Relaxed structures: amorphous Ge42Se29Te29

A learned potential made each cell by melting and quenching, and DFT then relaxed it at 0 K.

A cell of the glass, with its volume free (Ge42Se29Te29), relaxed in r2SCAN+rVV10:
100
Lattice="14.3409 0 0 0 14.3409 0 0 0 14.3409" pbc="T T T"
Se 6.663 10.977 0.107
Ge 12.93 11.165 0.14
Ge 4.896 13.08 0.337
Te 7.283 6.905 0.357
Ge 2.222 10.223 0.427
Se 3.711 8.338 0.547
Se 11.717 0.212 0.614
Te 13.344 5.406 0.738
Te 2.938 1.186 0.782
Se 0.328 12.778 1.142
Ge 6.655 2.574 1.396
Te 7.546 0.088 1.537
Te 10.579 2.436 1.593
Ge 11.868 8.383 1.562
Se 9.668 9.799 2.115
Se 2.957 11.252 2.411
Ge 4.498 2.314 2.543
Ge 4.872 9.602 2.472
Te 8.152 4.405 2.619
Ge 13.002 13.894 2.722
Ge 12.647 3.763 2.898
Te 0.105 1.817 3.13
Se 13.573 9.482 3.175
Se 11.065 6.671 3.297
Se 3.999 4.278 3.795
Ge 12.007 11.375 3.888
Te 7.09 11.408 4.028
Ge 9.642 8.39 4.054
Se 4.783 0.78 4.312
Te 0.887 6.162 4.328
Te 10.045 13.944 4.679
Te 3.985 8.301 4.762
Se 7.638 7.412 4.858
Te 7.944 3.118 5.117
Ge 13.241 7.856 5.124
Ge 5.317 2.94 5.346
Se 13.717 12.388 5.526
Te 11.638 3.6 5.608
Ge 5.367 10.307 5.637
Te 10.702 9.909 5.92
Te 3.286 11.942 6.014
Ge 8.835 11.992 5.983
Ge 13.831 2.023 6.152
Ge 12.152 14.23 6.25
Ge 0.312 4.592 6.372
Se 0.732 9.151 6.65
Te 6.827 0.174 6.862
Ge 7.569 7.813 7.233
Se 2.766 1.128 7.593
Ge 4.269 2.971 7.62
Ge 13.702 10.945 7.595
Ge 4.428 13.724 7.583
Se 13.225 6.033 7.807
Te 10.134 2.674 7.939
Te 2.667 5.08 7.942
Se 5.923 6.335 8.023
Te 6.543 10.128 7.982
Se 9.75 7.199 8.075
Se 11.601 13.167 8.423
Ge 7.635 4.611 8.537
Ge 2.914 10.789 8.554
Ge 9.244 11.891 8.551
Ge 0.306 7.856 8.814
Se 0.892 12.25 9.031
Te 13.849 2.112 9.08
Te 7.917 14.059 9.359
Ge 11.444 1.049 9.491
Te 12.449 9.499 9.599
Se 4.479 12.517 9.582
Te 5.81 2.902 9.662
Ge 12.594 4.477 9.888
Ge 9.395 7.206 10.446
Ge 2.438 4.47 10.508
Se 8.321 5.093 11.083
Te 2.954 8.175 11.127
Te 7.306 8.668 11.083
Ge 0.328 10.71 11.127
Te 2.558 1.962 11.274
Se 0.328 5.346 11.325
Ge 3.997 5.942 11.838
Te 11.558 7.492 11.799
Ge 11.069 0.722 12.037
Ge 6.678 11.682 11.968
Ge 6.561 6.396 12.248
Te 9.354 12.429 12.203
Se 13.135 12.413 12.221
Se 8.992 1.992 12.362
Se 12.234 3.034 12.39
Se 5.792 14.068 12.448
Ge 4.749 9.495 12.779
Te 3.049 11.743 12.775
Ge 8.02 0.062 13.288
Ge 0.265 3.643 13.293
Ge 3.822 2.89 13.376
Se 6.218 3.226 13.475
Ge 14.019 0.05 13.671
Se 3.052 5.077 13.945
Ge 10.952 4.502 13.962
Ge 8.565 9.243 14.002
Se 0.185 9.275 14.047

A cell of the glass, with its volume free (Ge42Se29Te29), relaxed in r2SCAN+rVV10:
100
Lattice="14.5457 0 0 0 14.5457 0 0 0 14.5457" pbc="T T T"
Se 9.69 6.067 0.005
Ge 2.891 3.008 0.183
Ge 12.685 3.587 0.744
Ge 0.447 2.639 0.853
Ge 2.501 7.109 0.887
Ge 5.44 5.269 1.075
Se 12.892 7.617 1.215
Te 5.142 7.812 1.159
Ge 7.227 11.791 1.234
Se 0.713 12.38 1.159
Se 3.292 0.714 1.413
Se 11.228 1.793 1.541
Ge 11.532 5.674 1.477
Te 8.684 13.978 1.628
Se 7.319 4.079 1.876
Se 3.344 4.604 2.031
Te 8.508 9.743 2.221
Te 4.895 12.27 2.389
Se 1.791 8.244 3.027
Se 0.259 1.408 3.138
Ge 14.218 7.265 3.165
Se 11.755 11.052 3.187
Ge 0.613 13.52 3.25
Se 0.102 4.883 3.361
Ge 12.435 1.804 3.58
Ge 10.099 12.755 3.576
Te 10.486 5.355 3.86
Se 5.017 2.255 3.988
Ge 6.635 0.038 4.256
Ge 6.88 3.972 4.349
Te 4.805 10.309 4.353
Ge 13.317 12.34 4.447
Ge 12.668 4.13 4.517
Ge 7.365 10.091 4.534
Te 2.69 13.602 4.802
Te 8.681 1.853 4.977
Se 13.055 7.796 5.138
Te 11.625 14.331 5.207
Te 8.425 12.267 5.584
Te 7.738 8.038 6.022
Te 14.49 10.69 6.1
Ge 4.579 2.058 6.328
Ge 0.136 6.322 6.417
Te 2.063 2.779 6.463
Se 4.045 5.917 6.641
Se 13.357 4.146 6.741
Se 5.606 14.438 6.763
Ge 3.473 8.262 6.928
Ge 1.499 12.626 6.924
Ge 7.489 1.446 7.383
Se 6.068 3.393 7.593
Se 14.336 14.147 7.731
Ge 5.847 8.529 7.886
Te 10.797 6.613 8.114
Ge 2.226 5.255 8.167
Te 10.746 2.377 8.251
Ge 1.088 1.43 8.496
Te 3.433 11.622 8.481
Te 13.501 7.033 8.774
Te 11.504 10.585 8.829
Ge 8.987 8.64 9.166
Ge 14.11 9.773 9.152
Te 9.71 13.496 9.243
Se 6.876 6.908 9.408
Te 2.174 7.944 9.377
Se 3.062 0.624 9.558
Te 6.456 10.546 9.553
Ge 8.598 1.404 9.665
Ge 11.27 4.526 9.807
Ge 12.066 0.597 9.928
Se 14.389 2.748 9.971
Se 3.617 4.17 10.08
Ge 2.415 13.014 10.477
Se 6.158 13.987 10.647
Se 0.177 12.493 10.982
Te 8.924 4.774 11.152
Ge 11.389 10.035 11.341
Ge 6.329 8.482 11.375
Ge 3.795 8.04 11.463
Ge 1.85 2.79 11.6
Se 9.405 8.727 11.732
Te 13.68 8.823 11.842
Ge 9.831 13.542 11.865
Ge 3.418 5.622 12.025
Ge 4.837 1.039 12.131
Se 10.896 1.08 12.195
Ge 10.805 6.489 12.298
Ge 7.476 13.537 12.569
Te 12.446 3.972 12.76
Se 1.248 4.98 12.821
Te 3.625 13.159 12.845
Ge 0.319 10.963 13.007
Te 11.42 11.912 13.113
Te 5.499 4.387 13.162
Te 2.655 9.555 13.3
Ge 9.785 3.492 13.406
Se 6.975 11.345 13.452
Se 0.048 0.964 13.64
Te 6.857 0.986 14.078
Ge 1.805 14.16 14.505

A cell of the glass, with its volume free (Ge42Se29Te29), relaxed in r2SCAN+rVV10:
100
Lattice="14.444 0 0 0 14.444 0 0 0 14.444" pbc="T T T"
Te 12.894 14.422 0.038
Ge 8.57 0.091 0.281
Ge 1.053 14.388 0.591
Ge 5.591 3.087 0.865
Te 10.563 6.041 0.921
Ge 2.276 12.05 0.921
Se 0.119 5.747 1.082
Te 7.551 9.259 1.416
Te 11.851 10.294 1.407
Te 8.297 2.616 1.456
Ge 13.798 3.541 1.647
Te 1.681 2.278 1.812
Se 0.897 9.011 1.76
Ge 6.869 6.607 2.214
Se 8.137 13.143 2.276
Te 4.022 6.657 2.449
Ge 9.862 9.297 2.746
Se 4.304 10.792 2.734
Ge 11.022 1.732 3.042
Se 4.26 14.23 2.993
Ge 2.857 8.928 3.087
Ge 10.724 7.067 3.24
Te 0.832 12.437 3.383
Ge 13.757 9.812 3.508
Se 12.613 3.475 3.697
Ge 6.533 14.139 3.707
Ge 7.304 2.029 3.784
Te 5.398 3.79 3.78
Se 11.839 13.919 4.108
Ge 3.083 2.122 4.434
Te 13.011 7.099 4.433
Ge 3.412 12.312 4.509
Se 9.728 10.387 4.861
Te 9.052 6.11 5.017
Te 1.741 4.612 5.126
Te 9.424 2.287 5.304
Ge 3.922 6.597 5.314
Se 2.374 8.631 5.363
Te 5.955 8.97 5.381
Ge 13.82 13.327 5.352
Ge 8.441 8.593 5.827
Te 6.626 12.672 5.871
Ge 10.152 14.137 6.064
Te 0.81 0.731 6.496
Se 5.113 1.881 6.666
Se 12.775 11.654 6.777
Ge 12.049 7.938 6.917
Ge 5.19 14.06 7.513
Se 11.606 1.014 7.606
Ge 2.165 4.425 7.647
Se 6.803 5.326 7.612
Te 10.861 5.426 7.603
Se 14.385 7.505 7.735
Ge 2.663 13.74 7.748
Ge 5.99 8.649 8.152
Se 3.155 6.449 8.423
Te 8.727 8.669 8.422
Ge 3.664 2.625 8.454
Te 1.977 11.353 8.584
Te 9.819 11.693 8.814
Se 5.693 11.026 8.866
Ge 13.871 11.713 8.909
Ge 8.547 1.424 9.002
Se 0.287 3.924 9.005
Ge 5.177 5.526 9.31
Ge 8.634 5.841 9.26
Ge 11.255 13.905 9.354
Se 2.564 0.845 9.607
Ge 14.006 6.115 9.589
Te 6.279 0.033 9.991
Se 12.946 9.853 10.035
Se 11.736 5.772 10.112
Ge 7.441 12.076 10.103
Se 4.849 3.424 10.329
Se 13.465 13.631 10.264
Se 8.604 3.458 10.454
Ge 11.046 2.849 10.916
Se 5.754 7.177 10.906
Se 9.824 0.438 10.983
Ge 11.239 11.073 11.384
Ge 1.821 13.16 11.443
Se 4.147 12.181 11.734
Te 0.413 7.336 11.778
Ge 2.925 9.926 11.793
Te 14.385 3.081 12.238
Te 10.333 8.582 12.176
Te 7.738 11.679 12.649
Ge 4.68 6.56 13.022
Ge 7.742 8.974 13.032
Se 2.415 0.646 13.061
Se 3.198 4.701 13.194
Te 0.852 11.197 13.159
Se 10.594 3.215 13.34
Ge 0.877 5.264 13.28
Te 6.148 0.663 13.482
Ge 4.084 13.415 13.889
Te 4.203 8.909 13.969
Ge 12.707 2.529 14.114
Te 6.757 5.41 14.147
Ge 12.167 7.978 14.198

A cell of the glass, with its volume free (Ge42Se29Te29), relaxed in r2SCAN+rVV10:
100
Lattice="14.4188 0 0 0 14.4188 0 0 0 14.4188" pbc="T T T"
Se 9.303 2.031 0.037
Te 3.578 6.06 0.201
Ge 0.728 0.618 0.332
Ge 6.868 1.664 0.282
Te 4.483 13.9 0.665
Se 4.689 9.286 0.762
Te 0.454 9.052 1.078
Te 11.519 11.634 1.131
Ge 2.846 1.752 1.17
Ge 1.343 11.49 1.297
Se 13.01 0.618 1.444
Ge 3.812 11.365 1.436
Te 11.258 7.276 1.501
Ge 12.892 2.954 1.745
Te 7.439 6.458 1.735
Te 7.758 12.726 1.67
Se 0.702 3.918 1.844
Ge 12.572 9.458 2.104
Ge 9.004 10.374 2.131
Ge 9.314 2.071 2.379
Ge 6.559 8.917 2.441
Te 6.815 2.566 3.065
Ge 9.155 14.203 3.294
Te 11.085 3.591 3.521
Te 0.547 12.655 3.47
Se 2.927 1.211 3.565
Se 4.609 11.834 3.627
Ge 1.692 3.17 3.964
Te 3.232 5.244 4.245
Se 13.928 6.292 4.339
Se 5.229 8.005 4.34
Se 12.281 9.737 4.49
Te 11.171 13.131 4.474
Ge 2.519 11.516 4.735
Te 2.138 8.932 5.048
Te 7.564 0.539 5.247
Se 14.269 2.593 5.337
Te 7.403 4.97 5.479
Ge 14.002 8.418 5.455
Se 7.642 10.75 5.538
Ge 4.881 4.626 6.193
Ge 13.834 4.798 6.194
Ge 5.938 9.157 6.292
Se 9.788 8 6.606
Se 3.312 12.821 6.602
Ge 9.66 13.621 6.556
Te 13.824 12.106 6.772
Se 11.576 4.845 6.968
Ge 7.34 7.087 7.092
Te 4.405 2.359 7.365
Ge 8.864 10.092 7.44
Se 4.527 6.44 7.718
Se 11.039 0.818 7.841
Se 1.107 4.86 7.78
Se 13.443 8.29 7.85
Ge 8.819 3.679 7.963
Ge 5.048 10.833 8.083
Se 10.395 11.763 8.097
Ge 1.584 12.013 8.077
Ge 11.378 6.921 8.324
Te 6.664 13.849 8.436
Ge 6.759 2.085 8.519
Te 2.598 9.65 8.767
Te 0.407 1.193 8.864
Ge 12.982 13.655 8.947
Se 7.955 5.85 9.159
Ge 0.754 6.756 9.307
Te 7.333 9.678 9.508
Ge 12.459 3.273 9.693
Ge 5.132 5.341 9.885
Ge 9.996 0.531 10.074
Ge 8.477 12.87 10.146
Ge 9.539 7.719 10.32
Te 1.289 13.349 10.325
Te 9.739 3.101 10.644
Te 13.167 5.633 10.918
Ge 6.202 1.972 11.01
Se 2.605 4.907 10.986
Se 5.06 7.62 10.996
Se 3.945 1.105 11.228
Ge 2.25 10.682 11.244
Te 4.853 11.209 11.745
Te 11.771 14.197 11.942
Ge 12.713 2.185 11.994
Ge 3.137 6.925 12.177
Se 11.486 9.375 12.151
Se 1.477 8.587 12.287
Te 7.409 14.379 12.343
Se 9.2 6.387 12.395
Ge 4.851 13.673 12.473
Se 0.63 2.04 12.665
Te 6.344 3.87 12.971
Ge 0.217 4.7 13.107
Ge 10.19 11.32 13.137
Ge 3.581 3.643 13.187
Ge 10.209 8.096 13.682
Ge 6.253 6.67 13.81
Se 0.714 12.782 13.792
Te 12.046 4.034 13.919
Se 8.434 9.696 14.112

A cell of the glass, with its volume free (Ge42Se29Te29), relaxed in r2SCAN+rVV10:
100
Lattice="14.4499 0 0 0 14.4499 0 0 0 14.4499" pbc="T T T"
Te 12.33 11.157 0.105
Ge 11.797 8.436 0.349
Te 4.946 13.76 0.365
Ge 9.185 6.437 0.618
Ge 1.447 8.451 0.593
Se 8.342 11.29 0.613
Ge 13.42 4.61 0.721
Te 2.018 11.061 0.746
Se 7.602 4.389 0.843
Ge 6.417 1.622 1.126
Se 13.827 7.816 1.635
Te 0.284 2.408 1.842
Ge 10.031 14.033 1.919
Se 3.231 7.862 2.353
Ge 11.462 12.005 2.413
Te 10.947 5.774 2.647
Te 3.939 4.489 2.658
Ge 6.453 5.193 2.7
Ge 3.181 10.213 2.852
Te 7.693 14.36 3.03
Se 5.415 10.972 3.058
Se 10.873 1.555 3.187
Te 4.745 1.935 3.272
Te 7.06 7.659 3.28
Te 13.722 12.988 3.449
Ge 13.244 1.138 3.553
Te 10.615 9.988 3.767
Ge 9.002 6.19 4.308
Se 7.678 4.101 4.509
Ge 8.605 11.638 4.563
Ge 3.936 6.726 4.775
Ge 2.052 10.36 5.098
Ge 9.116 1.076 5.151
Te 14.087 9.374 5.193
Se 1.508 6.247 5.263
Te 12.681 4.269 5.523
Ge 5.576 10.851 5.454
Te 2.034 2.048 5.598
Ge 13.868 1.947 5.805
Se 5.254 13.203 5.775
Se 9.981 13.3 6.03
Ge 13.332 11.96 6.221
Se 7.645 10.18 6.35
Ge 6.157 3.078 6.505
Te 1.576 12.6 6.453
Ge 2.23 4.445 6.564
Te 3.864 9.13 6.555
Te 9.568 6.559 6.785
Ge 11.29 8.584 6.907
Se 4.523 4.999 6.997
Ge 10.381 2.495 7.722
Ge 0.507 8.484 7.767
Te 13.206 0.549 7.91
Ge 6.322 13.339 7.925
Ge 13.198 4.89 7.973
Ge 8.906 12.893 8.287
Te 8.036 4.052 8.385
Se 12.888 7.24 8.483
Se 1.036 4.508 8.678
Te 5.14 1.099 8.81
Se 13.754 10.561 8.786
Te 6.533 7.423 8.901
Se 4.939 11.637 8.945
Ge 1.212 1.355 8.974
Te 10.152 9.9 9.014
Ge 1.792 11.265 9.028
Se 9.46 0.713 9.443
Se 11.677 3.855 9.454
Ge 7.391 1.957 9.762
Ge 7.897 9.205 10.227
Se 1.957 13.527 10.217
Se 4.283 4.319 10.372
Ge 6.336 11.043 10.745
Ge 4.934 6.609 10.83
Te 2.949 8.225 10.842
Ge 12.607 10.392 11.145
Ge 10.129 6.813 11.227
Se 0.852 2.244 11.313
Se 12.721 13.734 11.25
Ge 13.916 4.372 11.527
Se 7.456 12.984 11.636
Ge 0.403 12.885 11.929
Se 0.54 10.556 12.132
Te 12.53 7.821 12.167
Ge 4.738 0.679 12.44
Te 7.24 2.182 12.375
Ge 5.254 3.961 12.504
Te 8.612 8.614 12.607
Ge 13.657 1.047 12.686
Ge 1.066 7.564 12.716
Se 5.087 10.446 12.699
Se 5.91 6.173 12.994
Se 9.993 5.164 13.068
Ge 9.957 11.796 13.138
Te 12.016 3.102 13.174
Te 1.25 5.019 13.618
Ge 6.57 12.052 13.704
Te 10.173 0.039 13.892
Se 3.963 2.586 13.934
Se 0.718 14.107 13.948

A cell of the glass, with its volume free (Ge42Se29Te29), relaxed in r2SCAN+rVV10:
100
Lattice="14.4126 0 0 0 14.4126 0 0 0 14.4126" pbc="T T T"
Te 9.312 8.291 0.119
Se 10.168 13.134 0.254
Ge 11.418 6.671 0.385
Se 7.074 1.094 0.644
Te 5.362 8.399 0.913
Ge 1.771 1.699 0.964
Te 0.454 13.7 1.087
Ge 6.201 13.335 1.233
Ge 4.662 3.365 1.266
Se 6.635 4.869 1.327
Se 1.823 9.435 1.346
Se 10.28 4.84 1.423
Te 13.446 7.928 1.435
Te 2.574 5.245 1.483
Se 3.946 13.728 1.861
Se 11.851 1.786 2.169
Ge 13.368 3.813 2.228
Ge 3.262 7.795 2.684
Te 7.484 12.12 3.118
Se 0.837 2.42 3.208
Ge 13.595 0.438 3.405
Ge 7.94 2.405 3.457
Te 14.284 11.139 3.642
Ge 10.438 5.556 3.691
Te 10.99 8.1 3.832
Te 5.192 2.765 3.927
Ge 4.355 0.238 4.003
Se 3.594 10.475 4.114
Te 10.712 12.696 4.06
Se 8.301 4.774 4.607
Te 12.532 4.538 4.848
Te 6.841 8.282 4.787
Te 0.841 7.725 4.892
Ge 6.327 13.491 4.946
Te 2.233 14.056 5.286
Ge 12.688 11.828 5.497
Ge 1.562 10.354 5.597
Se 7.801 0.915 5.705
Ge 5.055 9.854 5.841
Ge 12.569 7.243 5.945
Se 11.452 1.508 6.002
Ge 9.934 14.131 6.095
Ge 9.033 10.872 6.592
Te 3.836 5.03 6.658
Se 0.419 2.428 6.933
Ge 9.293 3.993 6.925
Ge 2.103 6.889 7.01
Te 6.144 11.95 7.043
Te 11.854 9.937 7.118
Ge 7.662 7.713 7.188
Se 13.864 13.077 7.184
Ge 2.777 1.331 7.36
Te 9.939 6.538 7.554
Ge 12.885 0.978 7.939
Ge 5.604 6.437 7.988
Te 3.727 8.85 7.971
Se 9.637 12.872 8.044
Se 6.911 4.151 8.059
Se 8.036 9.602 8.538
Se 0.344 6.268 8.565
Ge 0.234 3.867 8.87
Se 2.159 13.865 8.866
Se 5.626 0.546 8.976
Ge 12.692 11.672 9.145
Se 9.138 2.001 9.18
Te 12.142 3.818 9.541
Te 0.552 10.38 10.037
Se 2.036 3.223 10.288
Ge 7.025 4.716 10.391
Se 5.208 6.272 10.366
Ge 3.944 13.954 10.376
Ge 7.323 1.253 10.469
Ge 11.182 1.398 10.522
Te 11.116 8.972 10.599
Se 4.361 11.686 10.88
Se 8.988 5.8 11.168
Te 13.798 14.218 11.307
Te 7.111 9.373 11.749
Ge 13.365 9.473 11.83
Se 7.772 13.748 11.765
Ge 1.167 1.637 11.865
Se 6.429 2.971 11.869
Te 2.288 7.352 12.336
Ge 10.882 12.329 12.423
Ge 9.581 10.06 12.452
Te 12.374 5.834 12.554
Te 3.513 0.79 12.701
Ge 7.659 7.044 12.771
Te 10.322 2.43 13.005
Ge 0.662 12.497 12.985
Ge 3.321 4.995 13.312
Ge 14.193 7.602 13.286
Ge 3.895 11.954 13.278
Se 12.892 11.184 13.53
Ge 8.848 0.382 13.628
Te 14.377 3.069 13.714
Ge 3.36 9.437 13.891
Ge 5.603 6.13 14.002
Se 6.31 11.689 14.011
Ge 12.527 0.946 14.235
